Relaxed structures from a DFT study of Co substituting for Ni at the Σ5 (310)[001] symmetric tilt grain boundary in CsCl-type NiAl

They can include metastable forms and reference structures, such as a clean host or a free molecule. Learned potentials proposed many of the starting structures, and made any amorphous part.

A slab (Al84CoNi83, net moment 3.5 μB), relaxed in r2SCAN with the first 24 atoms held:
168
Lattice="8.5913 0 0 0 9.056 0 0 0 38.56" pbc="T T F"
Al 1.433 8.987 15.665
Al 4.297 8.987 15.665
Al 7.16 8.987 15.665
Al 1.433 2.622 16.239
Al 4.297 2.622 16.239
Al 7.16 2.622 16.239
Ni 0.001 7.125 16.329
Ni 2.865 7.125 16.329
Ni 5.728 7.125 16.329
Ni 0.001 0.925 17.533
Ni 2.865 0.925 17.533
Ni 5.728 0.925 17.533
Al 1.433 5.325 17.505
Al 4.297 5.325 17.505
Al 7.16 5.325 17.505
Ni 0.001 7.131 18.692
Ni 2.865 7.131 18.692
Ni 5.728 7.131 18.692
Al 1.433 2.632 18.786
Al 4.297 2.632 18.786
Al 7.16 2.632 18.786
Al 1.433 8.985 19.389
Al 4.297 8.985 19.389
Al 7.16 8.985 19.389
Al 1.434 8.825 6.5
Al 4.298 8.825 6.5
Al 7.162 8.825 6.5
Ni 0.001 4.575 6.643
Ni 2.865 4.574 6.644
Ni 5.729 4.574 6.644
Al 1.434 2.725 7.249
Al 4.298 2.725 7.249
Al 7.161 2.725 7.249
Ni 0.002 7.136 7.399
Ni 2.866 7.136 7.399
Ni 5.73 7.136 7.399
Ni 0.002 0.877 8.126
Ni 2.866 0.877 8.125
Ni 5.73 0.877 8.125
Al 1.434 5.374 8.339
Al 4.298 5.374 8.339
Al 7.161 5.374 8.339
Ni 0.002 3.506 9.209
Ni 2.866 3.506 9.209
Ni 5.73 3.506 9.209
Al 1.434 8.079 9.167
Al 4.298 8.079 9.167
Al 7.162 8.079 9.167
Al 1.434 1.692 10.019
Al 4.298 1.692 10.019
Al 7.162 1.692 10.019
Ni 0.002 6.283 10.15
Ni 2.866 6.283 10.15
Ni 5.729 6.283 10.15
Al 1.434 4.437 10.986
Al 4.298 4.436 10.986
Al 7.161 4.437 10.986
Ni 0.002 8.957 10.995
Ni 2.866 8.957 10.995
Ni 5.729 8.957 10.995
Ni 0.002 2.599 11.845
Ni 2.866 2.599 11.845
Ni 5.73 2.599 11.845
Al 1.434 7.179 11.937
Al 4.297 7.179 11.937
Al 7.161 7.179 11.937
Al 1.433 0.805 12.777
Al 4.297 0.805 12.777
Al 7.161 0.805 12.777
Ni 0.002 5.354 12.796
Ni 2.865 5.354 12.795
Ni 5.729 5.354 12.795
Al 1.433 3.539 13.664
Al 4.297 3.539 13.663
Al 7.161 3.539 13.664
Ni 0.002 8.096 13.777
Ni 2.866 8.096 13.777
Ni 5.729 8.096 13.777
Ni 0.001 1.693 14.533
Ni 2.865 1.693 14.533
Ni 5.729 1.693 14.533
Al 1.433 6.258 14.605
Al 4.297 6.258 14.604
Al 7.161 6.258 14.605
Ni 0.001 4.486 15.506
Ni 2.865 4.486 15.504
Ni 5.729 4.486 15.504
Ni 0.002 4.506 19.502
Ni 2.865 4.506 19.5
Ni 5.73 4.506 19.5
Al 1.433 6.269 20.428
Al 4.297 6.269 20.427
Al 7.162 6.27 20.428
Ni 0.001 1.698 20.486
Ni 2.865 1.699 20.486
Ni 5.728 1.699 20.487
Al 1.433 3.562 21.347
Al 4.297 3.561 21.345
Al 7.162 3.562 21.347
Ni 0.002 8.092 21.274
Ni 2.865 8.09 21.273
Ni 5.729 8.09 21.273
Ni 0.002 5.373 22.247
Ni 2.867 5.368 22.235
Ni 5.729 5.369 22.235
Al 1.435 0.813 22.251
Al 4.297 0.813 22.253
Al 7.16 0.813 22.251
Ni 2.866 2.641 23.148
Ni 5.731 2.641 23.148
Al 1.437 7.18 23.128
Al 4.298 7.179 23.126
Al 7.159 7.18 23.128
Ni 0.003 2.638 23.15
Al 4.298 4.457 24.046
Ni 0.003 8.975 24.05
Al 1.435 4.457 24.05
Al 7.162 4.457 24.05
Ni 2.866 8.972 24.057
Ni 5.731 8.972 24.057
Al 1.437 1.737 24.945
Al 4.299 1.741 24.944
Al 7.16 1.737 24.944
Ni 0.003 6.263 24.954
Ni 2.872 6.261 24.953
Ni 5.725 6.261 24.953
Ni 0.003 3.535 25.855
Ni 2.866 3.553 25.851
Ni 5.731 3.554 25.851
Al 1.439 8.068 25.859
Al 4.299 8.073 25.857
Al 7.159 8.068 25.859
Ni 0.003 0.846 26.749
Ni 2.871 0.862 26.748
Ni 5.727 0.861 26.748
Al 1.436 5.346 26.792
Al 4.299 5.341 26.793
Al 7.162 5.346 26.792
Al 1.439 2.676 27.668
Al 4.3 2.678 27.669
Al 7.16 2.676 27.668
Co 0.004 7.147 27.656
Ni 2.883 7.143 27.664
Ni 5.716 7.143 27.664
Al 1.437 8.984 28.526
Al 4.3 8.99 28.526
Al 7.162 8.984 28.526
Ni 0.004 4.471 28.669
Ni 2.872 4.467 28.681
Ni 5.727 4.467 28.681
Ni 0.004 1.74 29.4
Ni 2.867 1.727 29.402
Ni 5.732 1.727 29.402
Al 1.435 6.298 29.565
Al 4.3 6.288 29.584
Al 7.164 6.298 29.564
Ni 0.004 8.136 30.238
Ni 2.874 8.135 30.24
Ni 5.725 8.135 30.24
Al 1.436 3.513 30.447
Al 4.3 3.509 30.448
Al 7.163 3.513 30.447
Al 1.435 0.716 31.298
Al 4.3 0.717 31.301
Al 7.165 0.716 31.298
Ni 0.004 2.469 32.037
Ni 2.867 2.466 32.037
Ni 5.733 2.466 32.037

A slab (Al84CoNi83, net moment 4 μB), relaxed in r2SCAN with the first 24 atoms held:
168
Lattice="8.5913 0 0 0 9.056 0 0 0 38.56" pbc="T T F"
Al 1.433 8.987 15.665
Al 4.297 8.987 15.665
Al 7.16 8.987 15.665
Al 1.433 2.622 16.239
Al 4.297 2.622 16.239
Al 7.16 2.622 16.239
Ni 0.001 7.125 16.329
Ni 2.865 7.125 16.329
Ni 5.728 7.125 16.329
Ni 0.001 0.925 17.533
Ni 2.865 0.925 17.533
Ni 5.728 0.925 17.533
Al 1.433 5.325 17.505
Al 4.297 5.325 17.505
Al 7.16 5.325 17.505
Ni 0.001 7.131 18.692
Ni 2.865 7.131 18.692
Ni 5.728 7.131 18.692
Al 1.433 2.632 18.786
Al 4.297 2.632 18.786
Al 7.16 2.632 18.786
Al 1.433 8.985 19.389
Al 4.297 8.985 19.389
Al 7.16 8.985 19.389
Al 1.438 8.829 6.494
Al 4.298 8.827 6.492
Al 7.158 8.829 6.494
Ni 2.873 4.574 6.639
Ni 5.721 4.574 6.639
Ni 0.002 4.569 6.651
Al 1.442 2.719 7.248
Al 4.298 2.719 7.239
Al 7.153 2.719 7.247
Ni 2.869 7.139 7.394
Ni 5.727 7.139 7.394
Ni 0.003 7.151 7.4
Ni 0.002 0.874 8.128
Ni 2.871 0.871 8.127
Ni 5.724 0.87 8.126
Al 1.444 5.385 8.336
Al 4.298 5.381 8.337
Al 7.151 5.384 8.336
Co 0.002 3.525 9.18
Ni 2.881 3.507 9.202
Ni 5.714 3.507 9.202
Al 1.438 8.08 9.166
Al 4.298 8.08 9.166
Al 7.159 8.08 9.166
Al 1.433 1.696 10.018
Al 4.298 1.688 10.021
Al 7.163 1.696 10.018
Ni 0.002 6.273 10.145
Ni 2.871 6.29 10.155
Ni 5.724 6.29 10.155
Al 1.435 4.435 10.983
Al 4.297 4.44 10.989
Al 7.16 4.435 10.983
Ni 0.002 8.943 10.99
Ni 2.865 8.96 10.995
Ni 5.73 8.96 10.995
Ni 0.002 2.601 11.84
Ni 2.869 2.597 11.846
Ni 5.725 2.598 11.846
Al 1.434 7.178 11.937
Al 4.297 7.182 11.941
Al 7.16 7.178 11.937
Al 1.432 0.804 12.775
Al 4.297 0.803 12.78
Al 7.162 0.804 12.775
Ni 0.001 5.357 12.798
Ni 2.863 5.353 12.795
Ni 5.731 5.352 12.795
Al 1.434 3.54 13.663
Al 4.297 3.54 13.665
Al 7.161 3.54 13.663
Ni 0.002 8.092 13.777
Ni 2.864 8.096 13.778
Ni 5.731 8.096 13.777
Ni 0.001 1.698 14.523
Ni 2.865 1.692 14.533
Ni 5.729 1.692 14.533
Al 1.434 6.258 14.606
Al 4.297 6.258 14.604
Al 7.16 6.258 14.606
Ni 0.001 4.487 15.506
Ni 2.865 4.485 15.504
Ni 5.729 4.486 15.505
Ni 0.002 4.506 19.498
Ni 2.866 4.506 19.499
Ni 5.729 4.506 19.499
Al 1.433 6.27 20.427
Al 4.297 6.27 20.427
Al 7.161 6.27 20.427
Ni 0.001 1.699 20.488
Ni 2.865 1.698 20.487
Ni 5.729 1.698 20.488
Al 1.434 3.563 21.345
Al 4.297 3.563 21.345
Al 7.161 3.563 21.345
Ni 0.002 8.09 21.274
Ni 2.865 8.09 21.275
Ni 5.729 8.09 21.275
Ni 0.002 5.371 22.235
Ni 2.866 5.371 22.235
Ni 5.73 5.371 22.235
Al 1.434 0.814 22.254
Al 4.297 0.814 22.254
Al 7.161 0.814 22.254
Ni 0.003 2.644 23.148
Ni 2.866 2.644 23.149
Ni 5.73 2.644 23.149
Al 1.434 7.18 23.13
Al 4.298 7.18 23.13
Al 7.162 7.18 23.13
Al 1.434 4.463 24.048
Al 4.298 4.463 24.048
Al 7.162 4.463 24.048
Ni 0.003 8.974 24.059
Ni 2.866 8.974 24.059
Ni 5.73 8.975 24.059
Al 1.435 1.742 24.945
Al 4.299 1.742 24.945
Al 7.162 1.742 24.945
Ni 0.003 6.265 24.961
Ni 2.867 6.264 24.961
Ni 5.731 6.264 24.961
Ni 0.003 3.555 25.85
Ni 2.867 3.556 25.85
Ni 5.731 3.556 25.851
Al 1.435 8.071 25.861
Al 4.299 8.071 25.861
Al 7.163 8.072 25.861
Ni 0.003 0.859 26.746
Ni 2.867 0.859 26.746
Ni 5.731 0.859 26.746
Al 1.435 5.347 26.795
Al 4.299 5.347 26.795
Al 7.163 5.347 26.795
Al 1.436 2.676 27.666
Al 4.3 2.676 27.666
Al 7.163 2.676 27.666
Ni 0.004 7.142 27.66
Ni 2.868 7.142 27.66
Ni 5.731 7.142 27.66
Al 1.436 8.982 28.519
Al 4.3 8.982 28.519
Al 7.163 8.982 28.519
Ni 0.004 4.466 28.675
Ni 2.868 4.466 28.675
Ni 5.731 4.466 28.675
Ni 0.004 1.723 29.398
Ni 2.867 1.723 29.397
Ni 5.731 1.723 29.398
Al 1.436 6.288 29.568
Al 4.3 6.288 29.568
Al 7.163 6.288 29.568
Ni 0.004 8.128 30.229
Ni 2.868 8.128 30.229
Ni 5.731 8.128 30.229
Al 1.436 3.506 30.441
Al 4.3 3.506 30.441
Al 7.163 3.506 30.441
Al 1.436 0.706 31.29
Al 4.3 0.706 31.29
Al 7.164 0.706 31.29
Ni 0.004 2.457 32.028
Ni 2.868 2.457 32.028
Ni 5.732 2.456 32.028

A slab (Al84CoNi83, net moment 3.2 μB), relaxed in r2SCAN with the first 24 atoms held:
168
Lattice="8.5913 0 0 0 9.056 0 0 0 38.56" pbc="T T F"
Al 1.433 8.987 15.665
Al 4.297 8.987 15.665
Al 7.16 8.987 15.665
Al 1.433 2.622 16.239
Al 4.297 2.622 16.239
Al 7.16 2.622 16.239
Ni 0.001 7.125 16.329
Ni 2.865 7.125 16.329
Ni 5.728 7.125 16.329
Ni 0.001 0.925 17.533
Ni 2.865 0.925 17.533
Ni 5.728 0.925 17.533
Al 1.433 5.325 17.505
Al 4.297 5.325 17.505
Al 7.16 5.325 17.505
Ni 0.001 7.131 18.692
Ni 2.865 7.131 18.692
Ni 5.728 7.131 18.692
Al 1.433 2.632 18.786
Al 4.297 2.632 18.786
Al 7.16 2.632 18.786
Al 1.433 8.985 19.389
Al 4.297 8.985 19.389
Al 7.16 8.985 19.389
Al 1.442 8.828 6.5
Al 4.292 8.828 6.5
Al 7.162 8.829 6.5
Ni 0.006 4.567 6.642
Ni 2.865 4.557 6.644
Ni 5.725 4.567 6.642
Al 1.43 2.713 7.25
Al 4.302 2.713 7.25
Al 7.162 2.722 7.246
Co 2.867 7.118 7.408
Ni 5.74 7.134 7.399
Ni 8.584 7.134 7.399
Ni 5.735 0.877 8.126
Ni 8.589 0.877 8.125
Ni 2.866 0.873 8.152
Al 1.43 5.368 8.341
Al 4.302 5.367 8.341
Al 7.162 5.37 8.335
Ni 0 3.504 9.207
Ni 2.865 3.491 9.203
Ni 5.732 3.504 9.207
Al 1.434 8.074 9.166
Al 4.298 8.074 9.166
Al 7.162 8.076 9.171
Al 1.43 1.69 10.024
Al 4.303 1.691 10.024
Al 7.162 1.689 10.021
Ni 2.866 6.278 10.147
Ni 5.735 6.278 10.156
Ni 8.587 6.278 10.156
Al 1.433 4.431 10.985
Al 4.299 4.431 10.985
Al 7.162 4.431 10.988
Ni 0.003 8.953 10.994
Ni 2.866 8.962 10.999
Ni 5.729 8.953 10.994
Ni 0.002 2.596 11.847
Ni 2.866 2.598 11.847
Ni 5.731 2.596 11.847
Al 1.433 7.179 11.937
Al 4.298 7.179 11.937
Al 7.161 7.179 11.94
Al 1.432 0.804 12.779
Al 4.298 0.804 12.778
Al 7.161 0.803 12.778
Ni 0.001 5.353 12.796
Ni 2.865 5.356 12.783
Ni 5.73 5.353 12.796
Al 1.434 3.54 13.663
Al 4.297 3.54 13.663
Al 7.161 3.538 13.665
Ni 0.002 8.095 13.779
Ni 2.866 8.098 13.777
Ni 5.729 8.095 13.779
Ni 0.001 1.692 14.534
Ni 2.865 1.693 14.534
Ni 5.729 1.692 14.533
Al 1.434 6.258 14.603
Al 4.296 6.258 14.603
Al 7.161 6.257 14.606
Ni 0.002 4.486 15.504
Ni 2.865 4.485 15.502
Ni 5.728 4.486 15.504
Ni 0.002 4.506 19.499
Ni 2.865 4.507 19.497
Ni 5.729 4.507 19.499
Al 1.433 6.27 20.427
Al 4.297 6.27 20.427
Al 7.161 6.27 20.427
Ni 0.001 1.699 20.488
Ni 2.865 1.699 20.488
Ni 5.729 1.699 20.488
Al 1.434 3.563 21.345
Al 4.297 3.563 21.345
Al 7.161 3.563 21.346
Ni 0.002 8.091 21.275
Ni 2.865 8.091 21.275
Ni 5.729 8.091 21.275
Ni 0.002 5.371 22.235
Ni 2.866 5.371 22.235
Ni 5.73 5.371 22.235
Al 1.433 0.814 22.254
Al 4.297 0.814 22.254
Al 7.161 0.814 22.254
Ni 0.003 2.644 23.149
Ni 2.866 2.644 23.149
Ni 5.73 2.644 23.149
Al 1.434 7.18 23.13
Al 4.298 7.18 23.131
Al 7.162 7.18 23.13
Al 1.434 4.463 24.048
Al 4.298 4.463 24.048
Al 7.162 4.463 24.048
Ni 0.003 8.975 24.059
Ni 2.866 8.975 24.059
Ni 5.73 8.975 24.059
Al 1.435 1.743 24.945
Al 4.299 1.743 24.945
Al 7.162 1.743 24.945
Ni 0.003 6.265 24.961
Ni 2.867 6.265 24.961
Ni 5.731 6.265 24.961
Ni 0.003 3.556 25.851
Ni 2.867 3.556 25.851
Ni 5.731 3.556 25.851
Al 1.435 8.072 25.861
Al 4.299 8.072 25.861
Al 7.163 8.072 25.861
Ni 0.003 0.859 26.746
Ni 2.867 0.859 26.746
Ni 5.731 0.859 26.746
Al 1.435 5.347 26.795
Al 4.299 5.347 26.795
Al 7.163 5.347 26.795
Al 1.436 2.677 27.666
Al 4.3 2.677 27.666
Al 7.163 2.677 27.666
Ni 0.004 7.143 27.66
Ni 2.868 7.143 27.661
Ni 5.731 7.143 27.66
Al 1.436 8.982 28.519
Al 4.3 8.982 28.519
Al 7.163 8.982 28.519
Ni 0.004 4.466 28.675
Ni 2.868 4.466 28.675
Ni 5.732 4.466 28.675
Ni 0.004 1.724 29.398
Ni 2.868 1.724 29.398
Ni 5.731 1.724 29.398
Al 1.436 6.288 29.569
Al 4.3 6.288 29.569
Al 7.163 6.288 29.568
Ni 0.004 8.128 30.229
Ni 2.868 8.128 30.229
Ni 5.731 8.128 30.229
Al 1.436 3.506 30.441
Al 4.3 3.506 30.441
Al 7.163 3.506 30.441
Al 1.436 0.706 31.291
Al 4.3 0.706 31.291
Al 7.164 0.706 31.291
Ni 0.004 2.457 32.028
Ni 2.868 2.457 32.028
Ni 5.732 2.457 32.028

A slab (Al84CoNi83, net moment 3.1 μB), relaxed in r2SCAN with the first 24 atoms held:
168
Lattice="8.5913 0 0 0 9.056 0 0 0 38.56" pbc="T T F"
Al 1.433 8.987 15.665
Al 4.297 8.987 15.665
Al 7.16 8.987 15.665
Al 1.433 2.622 16.239
Al 4.297 2.622 16.239
Al 7.16 2.622 16.239
Ni 0.001 7.125 16.329
Ni 2.865 7.125 16.329
Ni 5.728 7.125 16.329
Ni 0.001 0.925 17.533
Ni 2.865 0.925 17.533
Ni 5.728 0.925 17.533
Al 1.433 5.325 17.505
Al 4.297 5.325 17.505
Al 7.16 5.325 17.505
Ni 0.001 7.131 18.692
Ni 2.865 7.131 18.692
Ni 5.728 7.131 18.692
Al 1.433 2.632 18.786
Al 4.297 2.632 18.786
Al 7.16 2.632 18.786
Al 1.433 8.985 19.389
Al 4.297 8.985 19.389
Al 7.16 8.985 19.389
Al 1.434 8.825 6.5
Al 4.298 8.825 6.5
Al 7.162 8.825 6.5
Ni 0.001 4.575 6.643
Ni 2.865 4.575 6.643
Ni 5.729 4.575 6.643
Al 1.434 2.725 7.248
Al 4.298 2.725 7.248
Al 7.161 2.725 7.248
Ni 0.002 7.135 7.399
Ni 2.866 7.135 7.399
Ni 5.73 7.135 7.399
Ni 0.002 0.878 8.125
Ni 2.866 0.878 8.125
Ni 5.73 0.878 8.125
Al 1.434 5.374 8.339
Al 4.298 5.374 8.339
Al 7.161 5.374 8.339
Ni 0.002 3.506 9.209
Ni 2.866 3.506 9.209
Ni 5.73 3.506 9.209
Al 1.434 8.079 9.167
Al 4.298 8.079 9.167
Al 7.162 8.079 9.167
Al 1.434 1.692 10.019
Al 4.298 1.692 10.019
Al 7.162 1.692 10.019
Ni 0.002 6.283 10.15
Ni 2.865 6.283 10.15
Ni 5.729 6.283 10.15
Al 1.434 4.436 10.986
Al 4.298 4.436 10.986
Al 7.161 4.436 10.986
Ni 0.002 8.957 10.995
Ni 2.866 8.957 10.995
Ni 5.729 8.957 10.995
Ni 0.002 2.599 11.844
Ni 2.866 2.599 11.845
Ni 5.73 2.599 11.845
Al 1.434 7.179 11.937
Al 4.297 7.179 11.937
Al 7.161 7.179 11.937
Al 1.433 0.805 12.777
Al 4.297 0.805 12.777
Al 7.161 0.805 12.777
Ni 0.002 5.354 12.795
Ni 2.865 5.354 12.795
Ni 5.729 5.354 12.795
Al 1.434 3.539 13.663
Al 4.297 3.539 13.663
Al 7.161 3.539 13.663
Ni 0.002 8.096 13.777
Ni 2.866 8.096 13.777
Ni 5.729 8.096 13.777
Ni 0.001 1.692 14.533
Ni 2.865 1.693 14.533
Ni 5.729 1.693 14.532
Al 1.433 6.258 14.605
Al 4.297 6.258 14.605
Al 7.161 6.258 14.605
Ni 0.001 4.486 15.504
Ni 2.865 4.485 15.504
Ni 5.729 4.486 15.504
Ni 0.002 4.506 19.499
Ni 2.866 4.506 19.499
Ni 5.729 4.507 19.499
Al 1.433 6.271 20.427
Al 4.297 6.271 20.427
Al 7.161 6.271 20.427
Ni 0.001 1.697 20.488
Ni 2.865 1.698 20.488
Ni 5.729 1.698 20.489
Al 1.434 3.562 21.345
Al 4.297 3.563 21.346
Al 7.161 3.562 21.345
Ni 0.002 8.091 21.275
Ni 2.865 8.091 21.274
Ni 5.73 8.091 21.275
Ni 0.002 5.371 22.233
Ni 2.866 5.372 22.234
Ni 5.73 5.372 22.234
Al 1.432 0.814 22.256
Al 4.297 0.814 22.255
Al 7.163 0.814 22.257
Ni 2.866 2.644 23.149
Ni 5.73 2.644 23.149
Al 1.433 7.183 23.13
Al 4.298 7.181 23.129
Al 7.163 7.183 23.131
Ni 0.003 2.647 23.151
Al 1.435 4.464 24.046
Al 4.298 4.463 24.048
Al 7.161 4.464 24.046
Ni 0.003 8.979 24.073
Ni 2.868 8.974 24.06
Ni 5.729 8.975 24.06
Al 1.436 1.743 24.947
Al 4.299 1.743 24.945
Al 7.161 1.744 24.947
Ni 0.003 6.264 24.958
Ni 2.866 6.266 24.959
Ni 5.731 6.266 24.959
Ni 0.003 3.561 25.848
Ni 2.865 3.556 25.852
Ni 5.733 3.555 25.852
Al 1.435 8.07 25.864
Al 4.299 8.07 25.862
Al 7.163 8.07 25.864
Ni 0.004 0.855 26.748
Ni 2.87 0.855 26.748
Ni 5.727 0.856 26.747
Al 1.437 5.348 26.791
Al 7.161 5.348 26.791
Al 4.299 5.352 26.79
Al 1.435 2.673 27.668
Al 4.3 2.68 27.662
Al 7.164 2.673 27.668
Ni 0.004 7.13 27.668
Ni 2.864 7.145 27.663
Ni 5.735 7.145 27.663
Al 1.431 8.985 28.526
Al 4.299 8.976 28.521
Al 7.168 8.985 28.526
Ni 0.004 4.469 28.658
Ni 2.871 4.476 28.665
Ni 5.729 4.476 28.666
Co 0.004 1.733 29.416
Ni 2.883 1.725 29.404
Ni 5.716 1.725 29.404
Al 1.435 6.287 29.576
Al 4.3 6.289 29.567
Al 7.165 6.287 29.576
Ni 0.004 8.123 30.241
Ni 2.87 8.122 30.232
Ni 5.729 8.122 30.232
Al 1.442 3.512 30.433
Al 4.3 3.521 30.437
Al 7.158 3.512 30.433
Al 1.438 0.709 31.285
Al 4.3 0.696 31.3
Al 7.162 0.709 31.285
Ni 0.004 2.464 32.018
Ni 2.879 2.459 32.021
Ni 5.721 2.46 32.021

A slab (Al84CoNi83, net moment 2.9 μB), relaxed in r2SCAN with the first 24 atoms held:
168
Lattice="8.5913 0 0 0 9.056 0 0 0 38.56" pbc="T T F"
Al 1.433 8.987 15.665
Al 4.297 8.987 15.665
Al 7.16 8.987 15.665
Al 1.433 2.622 16.239
Al 4.297 2.622 16.239
Al 7.16 2.622 16.239
Ni 0.001 7.125 16.329
Ni 2.865 7.125 16.329
Ni 5.728 7.125 16.329
Ni 0.001 0.925 17.533
Ni 2.865 0.925 17.533
Ni 5.728 0.925 17.533
Al 1.433 5.325 17.505
Al 4.297 5.325 17.505
Al 7.16 5.325 17.505
Ni 0.001 7.131 18.692
Ni 2.865 7.131 18.692
Ni 5.728 7.131 18.692
Al 1.433 2.632 18.786
Al 4.297 2.632 18.786
Al 7.16 2.632 18.786
Al 1.433 8.985 19.389
Al 4.297 8.985 19.389
Al 7.16 8.985 19.389
Al 1.434 8.825 6.5
Al 4.298 8.825 6.5
Al 7.162 8.825 6.5
Ni 0.001 4.574 6.643
Ni 2.866 4.574 6.643
Ni 5.729 4.575 6.643
Al 1.434 2.725 7.248
Al 4.298 2.725 7.248
Al 7.161 2.725 7.248
Ni 0.002 7.136 7.399
Ni 2.866 7.136 7.399
Ni 5.729 7.136 7.4
Ni 0.002 0.877 8.125
Ni 2.866 0.877 8.125
Ni 5.73 0.877 8.125
Al 1.434 5.374 8.338
Al 4.297 5.374 8.339
Al 7.161 5.374 8.339
Ni 0.002 3.506 9.209
Ni 2.866 3.506 9.209
Ni 5.729 3.506 9.209
Al 1.434 8.079 9.167
Al 4.298 8.079 9.167
Al 7.162 8.079 9.167
Al 1.434 1.692 10.019
Al 4.298 1.692 10.019
Al 7.162 1.692 10.019
Ni 0.002 6.284 10.15
Ni 2.865 6.284 10.15
Ni 5.729 6.284 10.15
Al 1.434 4.437 10.986
Al 4.298 4.437 10.986
Al 7.161 4.437 10.986
Ni 0.002 8.957 10.995
Ni 2.866 8.957 10.995
Ni 5.729 8.957 10.995
Ni 0.002 2.599 11.845
Ni 2.866 2.599 11.845
Ni 5.73 2.599 11.845
Al 1.433 7.18 11.937
Al 4.297 7.179 11.937
Al 7.161 7.179 11.937
Al 1.433 0.805 12.777
Al 4.297 0.805 12.777
Al 7.161 0.805 12.777
Ni 0.002 5.354 12.795
Ni 2.865 5.354 12.795
Ni 5.729 5.354 12.795
Al 1.434 3.539 13.663
Al 4.297 3.539 13.663
Al 7.161 3.539 13.663
Ni 0.002 8.096 13.777
Ni 2.866 8.096 13.777
Ni 5.729 8.096 13.777
Ni 0.001 1.693 14.533
Ni 2.865 1.693 14.533
Ni 5.729 1.693 14.532
Al 1.433 6.258 14.605
Al 4.297 6.258 14.604
Al 7.161 6.258 14.605
Ni 0.001 4.486 15.504
Ni 2.865 4.486 15.504
Ni 5.729 4.486 15.504
Ni 0.002 4.506 19.497
Ni 2.865 4.507 19.499
Ni 5.729 4.507 19.499
Al 1.433 6.27 20.427
Al 4.297 6.27 20.427
Al 7.161 6.27 20.427
Ni 0.001 1.698 20.487
Ni 2.865 1.699 20.488
Ni 5.728 1.699 20.488
Al 1.433 3.563 21.346
Al 4.297 3.563 21.346
Al 7.161 3.563 21.346
Ni 0.001 8.091 21.274
Ni 2.865 8.091 21.274
Ni 5.729 8.091 21.275
Ni 0.002 5.371 22.236
Ni 2.865 5.371 22.235
Ni 5.73 5.372 22.235
Al 1.433 0.815 22.254
Al 4.297 0.814 22.255
Al 7.161 0.815 22.254
Ni 2.867 2.644 23.15
Ni 5.729 2.644 23.15
Al 1.433 7.181 23.131
Al 4.298 7.181 23.129
Al 7.163 7.181 23.131
Ni 0.003 2.645 23.151
Al 1.434 4.465 24.049
Al 4.298 4.463 24.048
Al 7.162 4.465 24.049
Ni 0.003 8.978 24.059
Ni 2.866 8.975 24.059
Ni 5.73 8.975 24.059
Al 1.436 1.743 24.946
Al 4.298 1.741 24.949
Al 7.161 1.743 24.946
Ni 0.003 6.269 24.969
Ni 2.867 6.266 24.959
Ni 5.73 6.266 24.959
Ni 2.866 3.557 25.849
Ni 5.732 3.557 25.849
Ni 0.003 3.555 25.851
Al 1.436 8.073 25.862
Al 4.299 8.073 25.86
Al 7.162 8.073 25.862
Ni 0.003 0.861 26.743
Ni 2.864 0.854 26.753
Ni 5.734 0.854 26.753
Al 1.435 5.348 26.794
Al 4.299 5.348 26.792
Al 7.163 5.349 26.794
Al 1.437 2.675 27.665
Al 4.299 2.679 27.66
Al 7.161 2.675 27.665
Ni 0.004 7.145 27.659
Ni 2.87 7.143 27.659
Ni 5.728 7.143 27.659
Al 1.43 8.979 28.532
Al 4.299 8.98 28.522
Al 7.169 8.979 28.532
Ni 0.003 4.451 28.667
Ni 2.865 4.471 28.669
Ni 5.734 4.471 28.669
Ni 0.004 1.729 29.402
Ni 2.873 1.727 29.394
Ni 5.725 1.727 29.394
Al 1.433 6.288 29.564
Al 4.3 6.285 29.568
Al 7.165 6.289 29.564
Ni 2.877 8.126 30.239
Ni 5.722 8.126 30.239
Co 0.004 8.121 30.267
Al 1.44 3.508 30.441
Al 4.3 3.516 30.429
Al 7.159 3.508 30.441
Al 1.445 0.724 31.29
Al 4.3 0.71 31.292
Al 7.155 0.724 31.29
Ni 0.004 2.468 32.025
Ni 2.886 2.471 32.026
Ni 5.713 2.47 32.026
